Relaxed surfaces of CuVMo3S8 (P21/c)

Miller indices refer to the conventional cell with roughly a = 12.8 Å, b = 5.5 Å, c = 13.4 Å, beta = 103.9°. A slab's termination, or an adsorbate's site, needn't be the most stable one. Unless it was free, the lattice is the bulk crystal's, which may come from another functional.

A (21-2) slab (12 Cu, 36 Mo, 96 S and 12 V atoms), relaxed in r2SCAN with the first 80 atoms held:
156
Lattice="16.0974 0 0 -7.6433 15.128 0 0 0 28.8061" pbc="T T F"
S -0.451 1.81 11.659
Mo 12.519 4.337 11.731
S -4.216 9.386 11.677
Mo 8.752 11.833 11.727
Cu 11.288 0.236 12.033
S 6.711 4.062 12.012
S 2.816 11.567 11.961
S 6.568 12.828 12.034
S 10.324 5.231 12.089
Mo 0.649 12.546 12.329
Cu 0.582 3.71 12.364
Mo 4.525 4.991 12.397
S 1.411 7.42 12.356
S -2.484 15.039 12.41
Mo 11.573 7.206 12.638
S -5.16 12.286 12.625
S -1.411 4.777 12.679
Cu -0.582 8.487 12.671
Mo 7.805 14.779 12.706
S 5.773 6.966 12.946
S 9.387 8.136 13.022
Cu 4.809 11.962 13.002
S 1.886 14.497 13.001
S 13.281 0.63 13.073
Mo 7.346 0.364 13.307
Mo 3.578 7.86 13.303
S 4.216 2.811 13.358
S 0.451 10.387 13.376
S 1.546 0.075 13.57
V 14.476 2.583 13.609
S -2.341 7.587 13.607
Mo 10.636 10.112 13.615
S 8.605 2.325 13.879
S 4.795 9.853 13.9
S 12.321 3.455 13.963
S 8.443 11.038 13.973
V 2.606 10.805 14.219
Mo 6.409 3.238 14.255
S 3.266 5.708 14.31
S -0.568 13.29 14.271
S 0.568 2.972 14.535
S -3.266 10.555 14.497
V -2.606 5.458 14.587
Mo -6.409 13.025 14.551
S 7.654 5.225 14.833
S 3.776 12.807 14.843
S 11.302 6.41 14.906
S 7.493 13.938 14.927
S 6.097 1.06 15.236
Mo 5.461 6.151 15.192
S 2.341 8.676 15.199
V 1.621 13.68 15.197
S -0.451 5.876 15.43
S -4.216 13.452 15.448
Mo 0.298 0.771 15.499
Mo -3.578 8.403 15.503
S 10.46 0.505 15.733
S 14.211 1.766 15.806
Cu 11.288 4.301 15.804
S 6.711 8.127 15.784
S 10.324 9.296 15.86
Mo 8.292 1.483 16.1
Cu 0.582 7.776 16.136
S 1.411 11.485 16.127
S 5.16 3.977 16.181
Mo 4.525 9.056 16.168
S 2.484 1.224 16.396
Mo -4.525 11.272 16.41
Cu -0.582 12.552 16.442
Mo -0.649 3.717 16.477
S -1.411 8.843 16.451
S 5.773 11.032 16.717
Cu 12.452 0.899 16.773
S 9.529 3.435 16.772
S 13.281 4.695 16.845
S 9.387 12.201 16.794
Mo 7.346 4.43 17.079
S 4.216 6.876 17.129
Mo 3.578 11.925 17.075
S 0.451 14.452 17.147
S -0.192 12.339 7.394
S 2.588 2.277 7.688
Mo -2.236 13.232 7.923
S 6.482 0.182 8.241
S 6.599 12.098 8.503
Cu 0.808 1.42 8.611
S 2.071 5.624 8.581
Mo 4.313 1.081 8.783
S -2.647 11.125 8.778
S 14.855 0.718 8.895
S 5.641 2.981 9.188
S 8.054 7.948 9.265
Mo 7.864 10.307 9.257
Mo 3.46 3.813 9.59
Mo -0.475 11.451 9.623
S 9.943 11.146 9.738
S -3.582 14.026 9.687
V 6.833 13.766 9.946
S 12.11 2.812 10.073
S 4.823 5.806 10.136
S -0.04 9.231 10.069
S 0.898 13.343 10.079
Cu 5.995 8.072 10.236
S 4.689 14.605 10.162
V 2.68 6.525 10.501
Mo -1.287 14.364 10.485
S 3.172 1.721 10.725
S 12.799 6.389 10.72
S 8.978 14.032 10.709
V 13.564 1.323 10.834
S 3.78 8.588 10.927
Mo 9.571 9.086 10.905
S 7.649 1.172 11.056
S 7.376 9.915 11.437
Mo 5.452 2.1 11.453
S 2.337 4.556 11.534
V 1.647 9.624 11.512
S -1.598 12.169 11.542
S 1.598 4.094 17.265
V -1.647 6.639 17.294
S -2.337 11.707 17.272
S 8.721 6.347 17.369
Mo -5.452 14.162 17.353
S 8.449 15.09 17.751
Mo 6.527 7.176 17.901
S -3.78 7.674 17.879
V 2.533 14.94 17.973
S 7.12 2.231 18.097
S 3.299 9.874 18.086
S -3.172 14.542 18.081
Mo 1.287 1.898 18.321
V -2.68 9.738 18.305
S 11.408 1.657 18.644
Cu 10.102 8.191 18.57
S -0.898 2.92 18.727
S 0.04 7.032 18.737
S -4.823 10.456 18.67
S 3.987 13.451 18.733
V 9.265 2.496 18.86
S 3.582 2.237 19.119
S 6.154 5.117 19.069
Mo 0.475 4.812 19.183
Mo -3.46 12.45 19.216
Mo 8.234 5.956 19.549
S 8.043 8.315 19.541
S -5.641 13.282 19.618
S 8.886 0.417 19.911
Mo 3.331 0.054 20.024
S 2.647 5.137 20.028
S -2.071 10.639 20.225
Cu -0.808 14.843 20.195
S 9.498 4.165 20.303
S 1.161 0.953 20.566
Mo 2.236 3.031 20.883
S -2.588 13.985 21.118
S 0.192 3.923 21.412

A (21-2) slab (12 Cu, 36 Mo, 96 S and 12 V atoms), relaxed in r2SCAN with the first 80 atoms held:
156
Lattice="16.0974 0 0 -7.6433 15.128 0 0 0 28.8061" pbc="T T F"
S -0.451 1.81 11.659
Mo 12.519 4.337 11.731
S -4.216 9.386 11.677
Mo 8.752 11.833 11.727
Cu 11.288 0.236 12.033
S 6.711 4.062 12.012
S 2.816 11.567 11.961
S 6.568 12.828 12.034
S 10.324 5.231 12.089
Mo 0.649 12.546 12.329
Cu 0.582 3.71 12.364
Mo 4.525 4.991 12.397
S 1.411 7.42 12.356
S -2.484 15.039 12.41
Mo 11.573 7.206 12.638
S -5.16 12.286 12.625
S -1.411 4.777 12.679
Cu -0.582 8.487 12.671
Mo 7.805 14.779 12.706
S 5.773 6.966 12.946
S 9.387 8.136 13.022
Cu 4.809 11.962 13.002
S 1.886 14.497 13.001
S 13.281 0.63 13.073
Mo 7.346 0.364 13.307
Mo 3.578 7.86 13.303
S 4.216 2.811 13.358
S 0.451 10.387 13.376
S 1.546 0.075 13.57
V 14.476 2.583 13.609
S -2.341 7.587 13.607
Mo 10.636 10.112 13.615
S 8.605 2.325 13.879
S 4.795 9.853 13.9
S 12.321 3.455 13.963
S 8.443 11.038 13.973
V 2.606 10.805 14.219
Mo 6.409 3.238 14.255
S 3.266 5.708 14.31
S -0.568 13.29 14.271
S 0.568 2.972 14.535
S -3.266 10.555 14.497
V -2.606 5.458 14.587
Mo -6.409 13.025 14.551
S 7.654 5.225 14.833
S 3.776 12.807 14.843
S 11.302 6.41 14.906
S 7.493 13.938 14.927
S 6.097 1.06 15.236
Mo 5.461 6.151 15.192
S 2.341 8.676 15.199
V 1.621 13.68 15.197
S -0.451 5.876 15.43
S -4.216 13.452 15.448
Mo 0.298 0.771 15.499
Mo -3.578 8.403 15.503
S 10.46 0.505 15.733
S 14.211 1.766 15.806
Cu 11.288 4.301 15.804
S 6.711 8.127 15.784
S 10.324 9.296 15.86
Mo 8.292 1.483 16.1
Cu 0.582 7.776 16.136
S 1.411 11.485 16.127
S 5.16 3.977 16.181
Mo 4.525 9.056 16.168
S 2.484 1.224 16.396
Mo -4.525 11.272 16.41
Cu -0.582 12.552 16.442
Mo -0.649 3.717 16.477
S -1.411 8.843 16.451
S 5.773 11.032 16.717
Cu 12.452 0.899 16.773
S 9.529 3.435 16.772
S 13.281 4.695 16.845
S 9.387 12.201 16.794
Mo 7.346 4.43 17.079
S 4.216 6.876 17.129
Mo 3.578 11.925 17.075
S 0.451 14.452 17.147
S -0.215 12.323 7.372
S 2.587 2.28 7.687
Mo -2.256 13.235 7.929
S 6.474 0.182 8.231
S 6.592 12.092 8.5
Cu 0.81 1.416 8.616
S 2.078 5.627 8.578
Mo 4.305 1.079 8.783
S -2.664 11.136 8.789
S 14.855 0.716 8.894
S 5.635 2.979 9.187
S 8.062 7.95 9.264
Mo 7.859 10.308 9.258
Mo 3.458 3.82 9.594
Mo -0.45 11.471 9.587
S 9.941 11.146 9.736
S -3.588 14.034 9.701
V 6.831 13.764 9.945
S 0.034 9.265 10.004
S 12.089 2.8 10.092
S 4.827 5.804 10.136
S 0.902 13.363 10.083
Cu 6.008 8.085 10.246
S 4.691 14.605 10.158
V 2.686 6.525 10.501
Mo -1.289 14.371 10.484
S 3.169 1.726 10.726
S 12.803 6.389 10.722
S 8.977 14.031 10.709
V 13.563 1.319 10.833
S 3.79 8.585 10.93
Mo 9.571 9.086 10.905
S 7.647 1.177 11.056
S 7.376 9.913 11.439
Mo 5.451 2.101 11.454
S 2.336 4.559 11.536
V 1.664 9.616 11.513
S -1.59 12.167 11.515
S 1.59 4.096 17.291
V -1.664 6.646 17.293
S -2.336 11.704 17.27
S 8.722 6.349 17.367
Mo -5.451 14.162 17.353
S 8.45 15.086 17.751
Mo 6.526 7.177 17.901
S -3.79 7.678 17.876
V 2.535 14.944 17.973
S 7.12 2.232 18.098
S 3.294 9.874 18.084
S -3.169 14.536 18.08
Mo 1.289 1.892 18.322
V -2.686 9.738 18.305
S 11.407 1.657 18.649
Cu 10.09 8.178 18.56
S -0.902 2.9 18.723
S -4.827 10.459 18.67
S 4.008 13.462 18.714
S -0.034 6.998 18.802
V 9.266 2.499 18.861
S 3.588 2.229 19.105
S 6.157 5.117 19.07
Mo 0.45 4.791 19.219
Mo -3.458 12.443 19.212
Mo 8.238 5.955 19.548
S 8.035 8.313 19.542
S -5.635 13.284 19.619
S 8.886 0.418 19.912
Mo 3.338 0.055 20.023
S 2.664 5.126 20.017
S -2.078 10.635 20.228
Cu -0.81 14.846 20.191
S 9.506 4.171 20.306
S 1.169 0.953 20.575
Mo 2.256 3.028 20.877
S -2.587 13.983 21.119
S 0.215 3.94 21.435

A (21-2) slab (20 Cu, 60 Mo, 160 S and 20 V atoms), relaxed in r2SCAN with the first 80 atoms held:
260
Lattice="16.0974 0 0 -7.6433 15.128 0 0 0 36.3488" pbc="T T F"
S -0.451 5.876 15.43
S -4.216 13.452 15.448
Mo 0.298 0.771 15.499
Mo -3.578 8.403 15.503
S 10.46 0.505 15.733
S 14.211 1.766 15.806
Cu 11.288 4.301 15.804
S 6.711 8.127 15.784
S 10.324 9.296 15.86
Mo 8.292 1.483 16.1
Cu 0.582 7.776 16.136
S 1.411 11.485 16.127
S 5.16 3.977 16.181
Mo 4.525 9.056 16.168
S 2.484 1.224 16.396
Mo -4.525 11.272 16.41
Cu -0.582 12.552 16.442
Mo -0.649 3.717 16.477
S -1.411 8.843 16.451
S 5.773 11.032 16.717
Cu 12.452 0.899 16.773
S 9.529 3.435 16.772
S 13.281 4.695 16.845
S 9.387 12.201 16.794
Mo 7.346 4.43 17.079
S 4.216 6.876 17.129
Mo 3.578 11.925 17.075
S 0.451 14.452 17.147
S 1.546 4.141 17.341
V -1.621 6.649 17.381
S -2.341 11.653 17.379
Mo -5.461 14.177 17.386
S 8.605 6.391 17.651
S -3.776 7.521 17.734
S 4.795 13.918 17.672
S 8.443 15.104 17.745
S 7.075 2.228 18.043
Mo 6.409 7.304 18.026
V 2.606 14.87 17.99
S 3.266 9.774 18.081
Mo 1.234 1.962 18.323
S 0.568 7.038 18.306
S -3.266 14.62 18.268
V -2.606 9.524 18.358
S 11.419 1.745 18.615
S 7.654 9.29 18.604
S -0.962 2.875 18.698
S -4.795 10.476 18.677
V 9.264 2.617 18.968
S 6.097 5.125 19.008
Mo 5.461 10.217 18.963
S 2.341 12.742 18.97
S 3.427 2.39 19.219
S -0.451 9.942 19.202
Mo 0.298 4.837 19.27
Mo -3.578 12.469 19.274
S 10.46 4.571 19.504
S -1.886 5.831 19.577
Cu 11.288 8.367 19.576
S 6.711 12.193 19.555
S -5.773 13.362 19.632
S 9.054 0.423 19.898
Mo 8.292 5.549 19.872
Cu 0.582 11.842 19.907
Mo 4.525 13.122 19.939
S 5.16 8.042 19.952
Mo 3.118 0.21 20.181
Cu 7.061 1.49 20.213
S 2.484 5.29 20.168
Mo -0.649 7.783 20.249
S -1.411 12.909 20.222
Cu 12.452 4.965 20.544
S 9.529 7.5 20.543
S 5.773 15.098 20.489
S 0.933 1.139 20.565
S -2.816 8.761 20.616
Mo 11.222 0.863 20.846
S 8.094 3.39 20.919
Mo 7.346 8.495 20.85
S 4.216 10.942 20.901
S -0.366 12.256 7.427
S 2.603 2.248 7.697
Mo -2.389 13.181 8.011
S 6.382 0.107 8.301
S 6.641 12.122 8.436
Cu 0.859 1.362 8.645
S 2.004 5.522 8.614
S 14.897 0.682 8.893
Mo 4.236 1.02 8.857
S -2.81 11.092 8.879
S 5.584 2.914 9.237
S 7.916 7.914 9.3
Mo 7.699 10.269 9.342
Mo 3.414 3.773 9.652
Mo -0.597 11.41 9.656
S 9.789 11.074 9.807
S -3.679 13.995 9.808
V 6.851 13.739 9.938
S 12.28 2.928 9.97
S 4.709 14.635 10.04
S -0.197 9.171 10.103
S 0.78 13.307 10.087
S 4.806 5.732 10.159
Cu 5.878 8.069 10.216
V 2.661 6.436 10.504
Mo -1.381 14.336 10.568
S 12.68 6.414 10.681
S 8.971 14.005 10.737
V 13.577 1.334 10.795
S 3.124 1.696 10.806
S 3.707 8.539 10.869
Mo 9.392 9.027 10.986
S 7.588 1.142 11.075
Mo 5.413 2.082 11.526
V 1.57 9.564 11.468
S 7.239 9.933 11.538
S -0.44 1.827 11.642
S 2.324 4.508 11.611
S -4.409 9.304 11.605
S -1.684 12.14 11.6
Mo 12.413 4.398 11.73
S 2.746 11.519 11.843
Mo 8.654 11.848 11.793
S 6.71 4.04 12.04
S 6.477 12.871 12.047
Cu 3.757 14.957 11.989
S 10.279 5.134 12.113
S 1.354 7.338 12.277
Mo 0.581 12.495 12.324
Cu 0.511 3.719 12.443
Mo 4.53 4.96 12.446
Cu -0.696 8.476 12.377
S -2.524 15.053 12.539
S -1.478 4.766 12.633
Mo 11.457 7.165 12.622
S -5.219 12.258 12.621
Mo 7.795 14.782 12.713
S 5.747 6.976 12.93
Cu 4.693 11.973 12.938
S 13.243 0.66 13.018
S 1.865 14.443 12.967
S 9.298 8.062 13.132
Mo 7.338 0.355 13.328
Mo 3.534 7.844 13.254
S 0.404 10.303 13.354
S 4.227 2.81 13.471
S -2.405 7.599 13.53
S 1.539 0.073 13.564
V 14.451 2.586 13.6
Mo 10.595 10.077 13.626
S 8.616 2.311 13.879
S 12.294 3.449 13.944
S 4.737 9.848 13.871
S 8.431 11.059 14.05
V 2.568 10.79 14.189
Mo 6.429 3.237 14.282
S 3.259 5.733 14.337
S -0.568 13.278 14.29
S -3.295 10.544 14.471
S 0.554 2.967 14.553
V -2.603 5.463 14.583
Mo -6.418 13.037 14.567
S 7.662 5.232 14.838
S 3.752 12.79 14.827
S 11.316 6.409 14.919
S 7.478 13.95 14.935
Mo 5.463 6.157 15.193
S 2.335 8.665 15.182
V 1.617 13.677 15.196
S 6.107 1.057 15.265
S 1.536 8.209 21.084
S 5.308 0.601 21.167
Mo 2.18 3.109 21.156
V -1.617 10.718 21.153
S 12.424 2.858 21.43
S 8.619 10.444 21.414
S -0.019 4.034 21.511
S -3.752 11.604 21.522
V 10.247 3.803 21.765
S 7.089 6.3 21.796
Mo 6.418 11.357 21.782
S 3.295 13.85 21.878
S 4.384 3.533 22.012
Mo 1.214 6.029 22.067
S 0.568 11.116 22.059
V -2.568 13.605 22.16
S 7.666 13.335 22.298
S 11.447 5.817 22.405
S -0.973 6.955 22.47
S -4.737 14.546 22.478
V 9.29 6.681 22.749
Mo 5.502 14.317 22.722
S 10.048 1.667 22.818
S 6.104 9.193 22.785
S 3.417 6.456 22.878
Mo 0.305 8.911 23.021
S -0.404 14.092 22.994
Mo 4.109 1.422 23.095
S 14.443 1.204 23.216
S 10.498 8.606 23.331
S 1.896 2.29 23.419
S -1.865 9.951 23.382
Cu -4.693 12.421 23.41
Mo 8.302 9.612 23.636
Mo 12.284 2.102 23.727
S 9.122 4.5 23.715
S 5.219 12.136 23.728
S 2.524 9.341 23.81
Mo 3.113 4.306 23.902
Cu 7.132 5.547 23.906
Cu 8.34 0.79 23.972
Mo -0.581 11.899 24.025
S 6.289 1.928 24.072
S 13.462 4.132 24.236
S 0.933 5.226 24.309
S 9.621 11.523 24.302
Cu -3.757 9.437 24.36
S -2.746 12.875 24.506
Mo 11.328 4.868 24.618
Mo 7.444 12.546 24.555
S 5.32 4.758 24.737
S 8.083 7.439 24.707
S 1.684 12.254 24.749
S 4.409 15.09 24.744
Mo 2.23 7.184 24.823
S -7.239 14.461 24.811
V -1.57 14.831 24.88
S 0.056 8.125 25.274
Mo 14.348 0.24 25.362
S 3.936 0.727 25.479
S 4.52 7.57 25.542
V 10.163 7.932 25.554
S 7.126 10.389 25.612
S 11.06 2.852 25.668
V 4.982 2.83 25.845
Mo 1.381 10.058 25.781
Cu 1.766 1.197 26.132
S 7.84 0.095 26.246
S 2.837 3.535 26.19
S -4.709 9.759 26.309
S -0.78 11.087 26.262
S 11.461 6.338 26.379
V 9.246 10.655 26.411
S 3.679 10.399 26.541
S 6.308 13.32 26.542
Mo 4.229 5.493 26.696
Mo 0.597 12.984 26.692
S -0.273 1.352 27.048
Mo 8.398 14.126 27.007
S 2.059 6.352 27.112
Mo 3.407 8.246 27.492
S 8.844 8.585 27.456
S 2.81 13.302 27.469
S 5.639 3.745 27.734
Cu 6.784 7.904 27.704
S 9.457 12.272 27.912
S 1.261 9.159 28.048
Mo 2.389 11.213 28.338
S 5.041 7.019 28.652
S 0.366 12.138 28.922
